Relaxed structures from a DFT study of Co on Ru's site at the prismatic ⟨a⟩ edge dislocation in Ru (P63/mmc)

They can include metastable forms and reference structures, such as a clean host or a free molecule. Learned potentials proposed many of the starting structures, and made any amorphous part.

The defect in the dipole's cell (CoRu647, net moment 1.3 μB), relaxed in PBEsol with the first 424 atoms held:
648
Lattice="36.5623 0 0 1.2785 27.9945 0 0 0 8.4954" pbc="T T T"
Ru 33.139 1.44 0.001
Ru 16.396 1.511 0.001
Ru 13.59 1.647 0.001
Ru 35.95 1.571 0.001
Ru 2.203 1.706 0.001
Ru 5.069 1.844 0.001
Ru 10.767 1.772 0.001
Ru 7.897 1.909 0.001
Ru 20.654 3.629 0.001
Ru 28.887 3.576 0.001
Ru 17.89 3.741 0.001
Ru 31.65 3.666 0.001
Ru 34.426 3.784 0.001
Ru 0.657 3.914 0.001
Ru 15.121 3.865 0.001
Ru 12.313 3.998 0.001
Ru 3.474 4.056 0.001
Ru 9.509 4.143 0.001
Ru 6.395 4.243 0.001
Ru 22.066 5.915 0.001
Ru 24.777 5.869 0.001
Ru 27.488 5.876 0.001
Ru 30.207 5.932 0.001
Ru 19.352 6 0.001
Ru 32.933 6.026 0.001
Ru 16.627 6.112 0.001
Ru 35.669 6.143 0.001
Ru 13.882 6.231 0.001
Ru 1.887 6.271 0.001
Ru 4.671 6.44 0
Ru 8.126 6.424 0.002
Ru 11.076 6.373 0.001
Ru 23.445 8.224 0.001
Ru 26.122 8.202 0.002
Ru 28.802 8.229 0.001
Ru 20.774 8.295 0.001
Ru 31.477 8.304 0.001
Ru 18.115 8.397 0.001
Ru 34.137 8.417 0.001
Ru 15.479 8.521 0.001
Ru 36.764 8.554 0.001
Ru 2.775 8.739 0.001
Ru 12.884 8.674 0.001
Ru 5.314 8.927 0
Ru 10.343 8.872 0.001
Ru 7.816 8.973 0
Ru 24.787 10.545 0.002
Ru 27.44 10.544 0.001
Ru 22.142 10.601 0.001
Ru 30.089 10.6 0.002
Ru 19.509 10.702 0.001
Ru 32.725 10.705 0.001
Ru 16.89 10.828 0.001
Ru 35.343 10.842 0.001
Ru 1.378 11.002 0.001
Ru 14.286 10.968 0.001
Ru 11.699 11.111 0
Ru 3.963 11.15 0
Ru 9.12 11.232 0
Ru 6.54 11.268 0
Ru 18.256 13.143 0.001
Ru 33.964 13.14 0.001
Ru 15.657 13.281 0.001
Ru 36.562 13.297 0.001
Ru 2.6 13.446 0.001
Ru 13.059 13.422 0.001
Ru 10.453 13.534 0
Ru 5.211 13.555 0
Ru 7.834 13.588 0
Ru 17.01 15.596 0.001
Ru 35.2 15.591 0.001
Ru 1.245 15.732 0.001
Ru 14.404 15.726 0.001
Ru 3.868 15.844 0.001
Ru 11.784 15.834 0.001
Ru 6.508 15.903 0
Ru 9.151 15.898 0
Ru 15.769 18.034 0.001
Ru 36.43 18.025 0.001
Ru 2.503 18.141 0.001
Ru 13.133 18.141 0.001
Ru 5.159 18.216 0.001
Ru 7.822 18.243 0
Ru 10.483 18.217 0.001
Ru 1.092 20.422 0.001
Ru 14.523 20.439 0.001
Ru 3.776 20.514 0.001
Ru 11.845 20.524 0.001
Ru 6.469 20.566 0.001
Ru 9.158 20.57 0.001
Ru 2.343 22.786 0.001
Ru 13.249 22.813 0.001
Ru 5.077 22.868 0.001
Ru 7.804 22.904 0.001
Ru 10.526 22.884 0.001
Ru 37.432 25.022 0.001
Ru 3.651 25.136 0.001
Ru 14.694 25.067 0.001
Ru 6.417 25.216 0.001
Ru 9.171 25.229 0.001
Ru 11.925 25.176 0.001
Ru 35.924 27.229 0.001
Ru 16.175 27.292 0.001
Ru 2.173 27.36 0.001
Ru 13.38 27.418 0.001
Ru 4.981 27.483 0.001
Ru 10.567 27.534 0.001
Ru 7.786 27.562 0.001
Ru 14.957 0.839 2.125
Ru 34.579 0.771 2.125
Ru 0.827 0.902 2.125
Ru 3.659 1.037 2.125
Ru 12.157 0.965 2.125
Ru 6.496 1.134 2.125
Ru 9.307 1.102 2.125
Ru 19.245 2.928 2.125
Ru 30.288 2.863 2.125
Ru 16.472 3.05 2.125
Ru 33.07 2.978 2.125
Ru 35.86 3.106 2.125
Ru 2.108 3.243 2.125
Ru 13.678 3.187 2.125
Ru 10.872 3.315 2.124
Ru 4.968 3.399 2.125
Ru 7.934 3.515 2.124
Ru 23.413 5.112 2.125
Ru 26.134 5.093 2.125
Ru 28.861 5.13 2.125
Ru 20.689 5.183 2.125
Ru 31.595 5.213 2.125
Ru 17.957 5.288 2.125
Ru 34.339 5.323 2.125
Ru 0.541 5.446 2.125
Ru 15.217 5.404 2.125
Ru 12.43 5.527 2.125
Ru 3.346 5.568 2.125
Ru 6.318 5.638 2.125
Ru 9.603 5.611 2.124
Ru 24.779 7.427 2.125
Ru 27.469 7.432 2.125
Ru 22.092 7.472 2.125
Ru 30.161 7.484 2.125
Ru 19.414 7.556 2.125
Ru 32.845 7.577 2.125
Ru 16.748 7.666 2.125
Ru 35.508 7.695 2.125
Ru 1.57 7.84 2.125
Ru 14.112 7.795 2.125
Ru 4.108 8.04 2.125
Ru 6.596 8.019 2.122
Ru 11.534 7.96 2.124
Ru 9.025 8.075 2.125
Ru 23.453 9.779 2.125
Ru 26.115 9.755 2.125
Ru 28.778 9.782 2.125
Ru 20.803 9.855 2.125
Ru 31.433 9.858 2.125
Ru 18.169 9.961 2.125
Ru 34.069 9.974 2.125
Ru 15.552 10.085 2.125
Ru 36.681 10.11 2.125
Ru 12.957 10.219 2.124
Ru 2.706 10.267 2.124
Ru 5.28 10.43 2.124
Ru 10.38 10.374 2.124
Ru 7.823 10.495 2.124
Ru 19.533 12.269 2.125
Ru 32.691 12.267 2.125
Ru 16.926 12.399 2.125
Ru 35.298 12.409 2.125
Ru 14.328 12.541 2.125
Ru 1.331 12.571 2.125
Ru 3.927 12.704 2.124
Ru 11.735 12.678 2.124
Ru 6.529 12.803 2.124
Ru 9.135 12.777 2.124
Ru 15.679 14.852 2.125
Ru 36.534 14.86 2.125
Ru 2.579 14.997 2.124
Ru 13.073 14.981 2.124
Ru 5.198 15.096 2.124
Ru 7.83 15.126 2.124
Ru 10.457 15.081 2.124
Ru 1.212 17.295 2.125
Ru 14.427 17.294 2.125
Ru 3.847 17.399 2.124
Ru 11.796 17.395 2.124
Ru 6.497 17.454 2.124
Ru 9.149 17.451 2.124
Ru 36.362 19.583 2.125
Ru 2.46 19.695 2.125
Ru 13.163 19.7 2.124
Ru 5.136 19.769 2.124
Ru 7.815 19.795 2.124
Ru 10.493 19.772 2.124
Ru 1.005 21.973 2.125
Ru 14.585 21.995 2.125
Ru 3.73 22.066 2.125
Ru 6.45 22.121 2.124
Ru 9.16 22.127 2.124
Ru 11.872 22.081 2.124
Ru 2.289 24.333 2.125
Ru 5.052 24.422 2.124
Ru 10.537 24.442 2.125
Ru 13.284 24.367 2.125
Ru 7.796 24.463 2.124
Ru 14.748 26.611 2.125
Ru 37.363 26.559 2.125
Ru 3.606 26.682 2.125
Ru 11.949 26.733 2.125
Ru 6.4 26.777 2.125
Ru 9.174 26.795 2.124
Ru 33.139 1.44 4.249
Ru 16.396 1.511 4.249
Ru 13.59 1.647 4.249
Ru 35.95 1.571 4.249
Ru 2.203 1.706 4.249
Ru 5.069 1.844 4.248
Ru 10.767 1.772 4.249
Ru 7.897 1.909 4.248
Ru 20.654 3.629 4.249
Ru 28.887 3.576 4.249
Ru 17.89 3.741 4.249
Ru 31.65 3.666 4.249
Ru 34.426 3.784 4.249
Ru 0.657 3.914 4.249
Ru 15.121 3.864 4.249
Ru 12.313 3.998 4.249
Ru 3.474 4.056 4.248
Ru 9.509 4.143 4.249
Ru 6.395 4.243 4.249
Ru 22.066 5.915 4.249
Ru 24.777 5.869 4.249
Ru 27.488 5.876 4.249
Ru 30.207 5.932 4.249
Ru 19.352 6 4.249
Ru 32.933 6.026 4.249
Ru 16.627 6.112 4.249
Ru 35.669 6.143 4.249
Ru 13.882 6.231 4.248
Ru 1.887 6.271 4.248
Ru 4.671 6.439 4.248
Ru 8.126 6.424 4.25
Ru 11.076 6.373 4.249
Ru 23.445 8.224 4.249
Ru 26.122 8.202 4.249
Ru 28.802 8.229 4.249
Ru 20.774 8.295 4.249
Ru 31.477 8.304 4.249
Ru 18.115 8.397 4.249
Ru 34.137 8.417 4.249
Ru 15.479 8.521 4.249
Ru 36.764 8.554 4.249
Ru 2.775 8.739 4.248
Ru 12.884 8.674 4.248
Ru 5.314 8.927 4.248
Ru 10.343 8.872 4.249
Ru 7.816 8.973 4.247
Ru 24.787 10.545 4.249
Ru 27.44 10.544 4.249
Ru 22.142 10.601 4.249
Ru 30.089 10.6 4.249
Ru 19.509 10.702 4.249
Ru 32.725 10.705 4.249
Ru 16.89 10.828 4.249
Ru 35.343 10.842 4.249
Ru 1.378 11.002 4.248
Ru 14.286 10.968 4.249
Ru 11.699 11.111 4.248
Ru 3.963 11.15 4.248
Ru 9.12 11.232 4.248
Ru 6.54 11.268 4.248
Ru 18.256 13.143 4.249
Ru 33.964 13.14 4.249
Ru 15.657 13.281 4.249
Ru 36.562 13.297 4.249
Ru 2.6 13.446 4.248
Ru 13.059 13.422 4.248
Ru 10.453 13.534 4.248
Ru 5.211 13.555 4.248
Ru 7.834 13.588 4.248
Ru 17.01 15.596 4.249
Ru 35.2 15.591 4.249
Ru 1.245 15.732 4.248
Ru 14.404 15.726 4.248
Ru 3.868 15.844 4.248
Ru 11.784 15.834 4.248
Ru 6.508 15.903 4.248
Ru 9.151 15.898 4.248
Ru 15.769 18.034 4.249
Ru 36.43 18.025 4.249
Ru 2.503 18.141 4.248
Ru 13.133 18.141 4.248
Ru 5.159 18.216 4.248
Ru 7.822 18.243 4.248
Ru 10.483 18.217 4.248
Ru 1.092 20.422 4.249
Ru 14.523 20.439 4.248
Ru 3.776 20.514 4.248
Ru 11.845 20.524 4.248
Ru 6.469 20.566 4.248
Ru 9.158 20.57 4.248
Ru 2.343 22.786 4.249
Ru 13.249 22.813 4.248
Ru 5.077 22.868 4.248
Ru 7.804 22.904 4.248
Ru 10.526 22.884 4.248
Ru 37.432 25.022 4.249
Ru 3.651 25.136 4.249
Ru 14.694 25.067 4.249
Ru 6.417 25.216 4.248
Ru 9.171 25.229 4.248
Ru 11.925 25.176 4.248
Ru 35.924 27.229 4.249
Ru 16.175 27.292 4.249
Ru 2.173 27.36 4.249
Ru 13.38 27.418 4.249
Ru 4.981 27.483 4.249
Ru 10.567 27.534 4.248
Ru 7.786 27.562 4.248
Ru 14.957 0.839 6.372
Ru 34.579 0.771 6.373
Ru 0.827 0.902 6.372
Ru 3.659 1.037 6.372
Ru 12.157 0.965 6.373
Ru 6.496 1.134 6.372
Ru 9.307 1.102 6.372
Ru 19.245 2.928 6.373
Ru 30.288 2.863 6.373
Ru 16.472 3.05 6.373
Ru 33.07 2.978 6.373
Ru 35.86 3.106 6.372
Ru 2.108 3.243 6.372
Ru 13.678 3.187 6.373
Ru 10.872 3.315 6.372
Ru 4.968 3.399 6.372
Ru 7.934 3.515 6.372
Ru 23.413 5.112 6.373
Ru 26.134 5.093 6.373
Ru 28.861 5.13 6.373
Ru 20.689 5.183 6.373
Ru 31.595 5.213 6.373
Ru 17.957 5.288 6.373
Ru 34.339 5.323 6.372
Ru 0.541 5.446 6.372
Ru 15.217 5.404 6.373
Ru 12.43 5.527 6.373
Ru 3.346 5.568 6.373
Ru 6.318 5.638 6.373
Ru 9.602 5.611 6.372
Ru 24.779 7.427 6.373
Ru 27.469 7.432 6.373
Ru 22.092 7.472 6.373
Ru 30.161 7.484 6.373
Ru 19.414 7.556 6.373
Ru 32.845 7.577 6.372
Ru 16.748 7.666 6.373
Ru 35.508 7.695 6.373
Ru 1.57 7.84 6.373
Ru 14.112 7.795 6.372
Ru 4.108 8.04 6.372
Ru 6.596 8.019 6.37
Ru 11.534 7.96 6.372
Ru 9.025 8.075 6.372
Ru 23.453 9.779 6.373
Ru 26.115 9.755 6.373
Ru 28.778 9.782 6.373
Ru 20.803 9.855 6.373
Ru 31.433 9.858 6.373
Ru 18.169 9.961 6.373
Ru 34.069 9.974 6.373
Ru 15.552 10.085 6.372
Ru 36.681 10.11 6.372
Ru 12.957 10.219 6.372
Ru 2.706 10.267 6.372
Ru 5.28 10.43 6.371
Ru 10.38 10.374 6.372
Ru 7.823 10.495 6.371
Ru 19.533 12.269 6.373
Ru 32.691 12.267 6.373
Ru 16.926 12.399 6.372
Ru 35.298 12.409 6.372
Ru 14.328 12.541 6.372
Ru 1.331 12.571 6.372
Ru 3.927 12.704 6.372
Ru 11.735 12.678 6.372
Ru 6.529 12.803 6.371
Ru 9.135 12.777 6.371
Ru 15.679 14.852 6.372
Ru 36.534 14.86 6.372
Ru 2.579 14.997 6.372
Ru 13.073 14.981 6.372
Ru 5.198 15.096 6.371
Ru 7.83 15.126 6.372
Ru 10.457 15.081 6.371
Ru 1.212 17.295 6.372
Ru 14.427 17.294 6.372
Ru 3.847 17.399 6.372
Ru 11.796 17.395 6.372
Ru 6.497 17.454 6.372
Ru 9.149 17.451 6.372
Ru 36.362 19.583 6.372
Ru 2.46 19.695 6.372
Ru 13.163 19.7 6.372
Ru 5.136 19.769 6.372
Ru 7.815 19.795 6.372
Ru 10.493 19.772 6.372
Ru 1.005 21.973 6.372
Ru 14.585 21.995 6.372
Ru 3.73 22.066 6.372
Ru 6.45 22.121 6.372
Ru 9.16 22.127 6.372
Ru 11.872 22.081 6.372
Ru 2.289 24.333 6.372
Ru 5.052 24.422 6.372
Ru 10.537 24.442 6.372
Ru 13.284 24.367 6.372
Ru 7.796 24.463 6.372
Ru 14.748 26.611 6.372
Ru 37.363 26.559 6.372
Ru 3.606 26.682 6.372
Ru 11.949 26.733 6.372
Ru 6.4 26.777 6.372
Ru 9.174 26.795 6.372
Ru 24.766 1.199 0.001
Ru 27.539 1.218 0.001
Ru 21.99 1.26 0.002
Ru 30.332 1.315 0.001
Ru 19.193 1.383 0.001
Ru 26.141 3.533 0.001
Ru 23.401 3.552 0.001
Ru 23.479 12.917 0.001
Ru 26.106 12.873 0.001
Ru 28.738 12.904 0.002
Ru 20.864 13.016 0.001
Ru 31.356 13.003 0.001
Ru 24.801 15.223 0.001
Ru 27.406 15.201 0.001
Ru 22.202 15.321 0.001
Ru 30.009 15.297 0.001
Ru 32.605 15.429 0.001
Ru 19.609 15.452 0.001
Ru 26.113 17.51 0.002
Ru 23.557 17.625 0.002
Ru 28.655 17.572 0.002
Ru 31.23 17.734 0.001
Ru 20.978 17.774 0.001
Ru 18.384 17.91 0.001
Ru 33.817 17.889 0.001
Ru 22.395 20.031 0.005
Ru 27.341 19.984 0.012
Ru 29.828 19.959 0
Ru 19.823 20.199 0.003
Ru 32.367 20.16 0.002
Ru 17.188 20.329 0.001
Ru 34.992 20.304 0.001
Ru 30.603 22.429 0.002
Ru 21.502 22.47 0.003
Ru 18.72 22.59 0.001
Ru 33.4 22.554 0.002
Ru 15.98 22.708 0.001
Ru 36.163 22.677 0.001
Ru 26.003 24.473 0.006
Ru 28.976 24.592 0.003
Ru 20.259 24.808 0.002
Ru 31.834 24.757 0.002
Ru 17.467 24.945 0.001
Ru 34.644 24.894 0.001
Ru 24.632 26.89 0.001
Ru 27.442 26.858 0.001
Ru 21.788 27.024 0
Ru 30.278 26.959 0.001
Ru 33.114 27.097 0.002
Ru 18.981 27.157 0.001
Ru 26.153 0.431 2.125
Ru 23.372 0.459 2.125
Ru 28.957 0.514 2.125
Ru 20.562 0.574 2.125
Ru 31.766 0.639 2.125
Ru 17.765 0.703 2.125
Ru 22.015 2.819 2.125
Ru 24.769 2.766 2.125
Ru 27.522 2.781 2.125
Ru 24.786 12.1 2.125
Ru 27.429 12.096 2.125
Ru 22.153 12.163 2.125
Ru 30.068 12.156 2.125
Ru 26.102 14.412 2.126
Ru 28.725 14.446 2.126
Ru 23.484 14.463 2.125
Ru 20.878 14.573 2.125
Ru 31.336 14.554 2.125
Ru 18.279 14.713 2.125
Ru 33.936 14.703 2.125
Ru 27.395 16.734 2.126
Ru 24.817 16.766 2.125
Ru 22.239 16.885 2.125
Ru 29.972 16.85 2.126
Ru 19.65 17.026 2.125
Ru 32.558 16.997 2.125
Ru 17.047 17.166 2.125
Ru 35.156 17.157 2.125
Ru 26.117 19.025 2.126
Ru 23.595 19.126 2.125
Ru 28.622 19.073 2.126
Ru 21.049 19.318 2.125
Ru 31.162 19.262 2.125
Ru 33.735 19.445 2.125
Ru 18.456 19.473 2.125
Ru 15.822 19.598 2.125
Ru 22.853 21.617 2.125
Ru 25.827 21.575 2.122
Ru 29.277 21.555 2.125
Ru 32.057 21.728 2.125
Ru 20.055 21.765 2.125
Ru 17.309 21.883 2.125
Ru 34.834 21.856 2.125
Ru 27.548 23.746 2.124
Ru 24.43 23.837 2.125
Ru 30.468 23.942 2.126
Ru 21.627 23.997 2.125
Ru 18.817 24.13 2.125
Ru 33.285 24.086 2.125
Ru 36.076 24.215 2.125
Ru 16.048 24.254 2.125
Ru 26.039 26.081 2.125
Ru 28.87 26.149 2.125
Ru 23.177 26.217 2.125
Ru 20.35 26.347 2.125
Ru 31.736 26.293 2.125
Ru 34.553 26.429 2.125
Ru 17.543 26.484 2.125
Ru 24.766 1.199 4.25
Ru 27.539 1.218 4.249
Ru 21.99 1.26 4.249
Ru 30.333 1.315 4.249
Ru 19.193 1.383 4.249
Ru 26.142 3.533 4.249
Ru 23.401 3.552 4.249
Ru 23.479 12.917 4.25
Ru 26.106 12.873 4.25
Ru 28.738 12.904 4.25
Ru 20.864 13.015 4.249
Ru 31.356 13.003 4.249
Ru 22.202 15.321 4.249
Ru 30.009 15.297 4.25
Ru 32.605 15.429 4.249
Ru 19.609 15.452 4.249
Ru 26.113 17.51 4.249
Ru 23.557 17.624 4.249
Ru 28.655 17.571 4.25
Ru 31.23 17.734 4.25
Ru 20.978 17.774 4.249
Ru 18.384 17.91 4.249
Ru 33.817 17.889 4.249
Ru 24.907 19.941 4.25
Ru 22.395 20.031 4.246
Ru 27.341 19.984 4.243
Ru 29.829 19.959 4.25
Ru 19.822 20.199 4.247
Ru 32.367 20.16 4.248
Ru 17.188 20.329 4.249
Ru 34.992 20.304 4.249
Ru 30.602 22.429 4.248
Ru 21.502 22.47 4.247
Ru 18.721 22.59 4.249
Ru 33.4 22.554 4.249
Ru 15.98 22.708 4.249
Ru 36.163 22.677 4.249
Ru 26.004 24.473 4.245
Ru 28.976 24.592 4.247
Ru 20.259 24.808 4.248
Ru 31.834 24.757 4.248
Ru 17.467 24.944 4.249
Ru 34.643 24.894 4.249
Ru 24.632 26.89 4.249
Ru 27.442 26.858 4.249
Ru 21.787 27.024 4.25
Ru 30.278 26.958 4.25
Ru 33.114 27.097 4.249
Ru 18.981 27.157 4.248
Ru 24.801 15.223 4.25
Ru 27.406 15.201 4.251
Ru 27.612 22.349 4.261
Ru 24.344 22.364 4.257
Ru 23.074 24.672 4.252
Ru 26.154 0.432 6.373
Ru 23.371 0.459 6.373
Ru 28.956 0.513 6.373
Ru 20.563 0.573 6.373
Ru 31.766 0.639 6.373
Ru 17.764 0.703 6.373
Ru 22.015 2.818 6.373
Ru 24.769 2.766 6.373
Ru 27.521 2.78 6.373
Ru 24.786 12.101 6.373
Ru 27.429 12.097 6.373
Ru 22.153 12.163 6.373
Ru 30.068 12.156 6.373
Ru 26.102 14.413 6.373
Ru 28.724 14.448 6.373
Ru 23.485 14.466 6.373
Ru 20.878 14.574 6.373
Ru 31.335 14.554 6.373
Ru 18.279 14.714 6.373
Ru 33.935 14.703 6.373
Ru 27.392 16.741 6.374
Ru 24.818 16.773 6.373
Ru 22.24 16.889 6.373
Ru 29.97 16.854 6.373
Ru 19.65 17.025 6.373
Ru 32.558 16.997 6.373
Ru 17.047 17.167 6.373
Ru 35.155 17.157 6.373
Ru 23.593 19.131 6.372
Ru 26.114 19.063 6.373
Ru 28.614 19.081 6.373
Ru 21.049 19.32 6.373
Ru 31.159 19.264 6.373
Ru 33.734 19.445 6.373
Ru 18.456 19.473 6.373
Ru 15.822 19.598 6.372
Ru 22.816 21.609 6.372
Co 25.794 21.579 6.374
Ru 29.298 21.559 6.373
Ru 32.058 21.729 6.373
Ru 20.059 21.766 6.373
Ru 17.307 21.883 6.373
Ru 34.834 21.856 6.373
Ru 24.459 23.824 6.372
Ru 27.534 23.761 6.373
Ru 30.473 23.944 6.373
Ru 21.621 23.997 6.372
Ru 18.819 24.13 6.372
Ru 33.284 24.087 6.373
Ru 36.076 24.215 6.373
Ru 16.049 24.254 6.373
Ru 26.036 26.076 6.373
Ru 28.868 26.142 6.373
Ru 23.183 26.211 6.372
Ru 20.348 26.347 6.373
Ru 31.738 26.294 6.373
Ru 34.553 26.429 6.373
Ru 17.544 26.484 6.372
Ru 24.908 19.941 8.495
Ru 27.613 22.349 8.483
Ru 24.342 22.364 8.489
Ru 23.074 24.673 8.494
